Relaxed crystal structures

CsBi2F7 (Cmmm), relaxed in r2SCAN:
{"group": "Cmmm", "cell": {"a": 7.284, "b": 11.88, "c": 4.541}, "sites": [["Cs", "2c", 0.5, 0, 0.5], ["Bi", "4i", 0, 0.1936, 0], ["F", "2a", 0, 0, 0], ["F", "4j", 0, 0.2128, 0.5], ["F", "8p", 0.313, 0.1468, 0]]}

CsBi2F7 (Pmmn), no spin, relaxed in r2SCAN:
{"group": "Pmmn", "origin": 2, "cell": {"a": 7.259, "b": 11.592, "c": 4.568}, "sites": [["Cs", "2a", 0.25, 0.25, 0.004], ["Bi", "4e", 0.25, 0.5588, 0.51], ["F", "2b", 0.25, 0.75, 0.3559], ["F", "4e", 0.25, 0.5244, 0.0514], ["F", "8g", 0.0648, 0.1035, 0.5149]]}

CsBi2F7 (Pmmn), relaxed in r2SCAN:
{"group": "Pmmn", "origin": 2, "cell": {"a": 7.26, "b": 11.588, "c": 4.57}, "sites": [["Cs", "2a", 0.25, 0.25, 0.0041], ["Bi", "4e", 0.25, 0.5588, 0.5099], ["F", "2b", 0.25, 0.75, 0.3565], ["F", "4e", 0.25, 0.5247, 0.0512], ["F", "8g", 0.0647, 0.1036, 0.5142]]}

CsBi2F7 (P21), no spin, relaxed in r2SCAN:
{"group": "P2_1", "cell": {"a": 4.716, "b": 8.924, "c": 8.861, "beta": 91.88}, "sites": [["Cs", "2a", 0.0057, 0, 0.2498], ["Bi", "2a", 0.457, 0.6711, 0.4198], ["Bi", "2a", 0.4947, 0.8237, 0.9233], ["F", "2a", 0.054, 0.2997, 0.0555], ["F", "2a", 0.0831, 0.1703, 0.5694], ["F", "2a", 0.3586, 0.5037, 0.244], ["F", "2a", 0.4643, 0.7192, 0.6891], ["F", "2a", 0.4812, 0.2921, 0.813], ["F", "2a", 0.4896, 0.0737, 0.0448], ["F", "2a", 0.4971, 0.9535, 0.4645]]}

RbBi2F7 (P-421m), no spin, relaxed in r2SCAN:
{"group": "P-42_1m", "cell": {"a": 8.755, "c": 4.584}, "sites": [["Rb", "2a", 0, 0, 0], ["Bi", "4e", 0.1716, 0.6716, 0.4879], ["F", "2c", 0, 0.5, 0.3029], ["F", "4e", 0.2035, 0.7035, 0.0226], ["F", "8f", 0.0664, 0.2065, 0.5233]]}

RbBi2F7 (Pmmn), no spin, relaxed in r2SCAN:
{"group": "Pmmn", "origin": 2, "cell": {"a": 7.262, "b": 11.14, "c": 4.457}, "sites": [["Rb", "2a", 0.25, 0.25, -0.0112], ["Bi", "4e", 0.25, 0.5587, 0.4915], ["F", "2b", 0.25, 0.75, 0.2699], ["F", "4e", 0.25, 0.5098, 0.0266], ["F", "8g", 0.066, 0.1083, 0.503]]}

CsPbTeF7 (Pmn21), relaxed in r2SCAN:
{"group": "Pmn2_1", "cell": {"a": 7.255, "b": 4.642, "c": 11.499}, "sites": [["Cs", "2a", 0, 0.0253, 0.255], ["Pb", "2a", 0, 0.5312, 0.5634], ["Te", "2a", 0, 0.5141, 0.9382], ["F", "2a", 0, 0.3157, 0.7805], ["F", "2a", 0, 0.1296, 0.9878], ["F", "2a", 0, 0.0712, 0.5083], ["F", "4b", 0.2795, 0.4456, 0.8928], ["F", "4b", 0.164, 0.5561, 0.0879]]}

CsTeF5 (Pnma), relaxed in r2SCAN:
{"group": "Pnma", "cell": {"a": 8.007, "b": 8.079, "c": 8.209}, "sites": [["Cs", "4c", 0.3836, 0.25, 0.6365], ["Te", "4c", 0.3318, 0.25, 0.1452], ["F", "4c", 0.5144, 0.25, -0.0013], ["F", "8d", 0.4741, 0.0804, 0.2518], ["F", "8d", 0.25, 0.0843, 0.9865]]}

CsBi2F7 (Immm), relaxed in r2SCAN:
{"group": "Immm", "cell": {"a": 7.281, "b": 9.078, "c": 11.85}, "sites": [["Cs", "2a", 0, 0, 0], ["Cs", "2d", 0.5, 0, 0.5], ["Bi", "8l", 0, 0.248, 0.3069], ["F", "4h", 0, 0.2223, 0.5], ["F", "4i", 0, 0, 0.2787], ["F", "4j", 0.5, 0, 0.202], ["F", "16o", 0.1869, 0.2519, 0.1467]]}
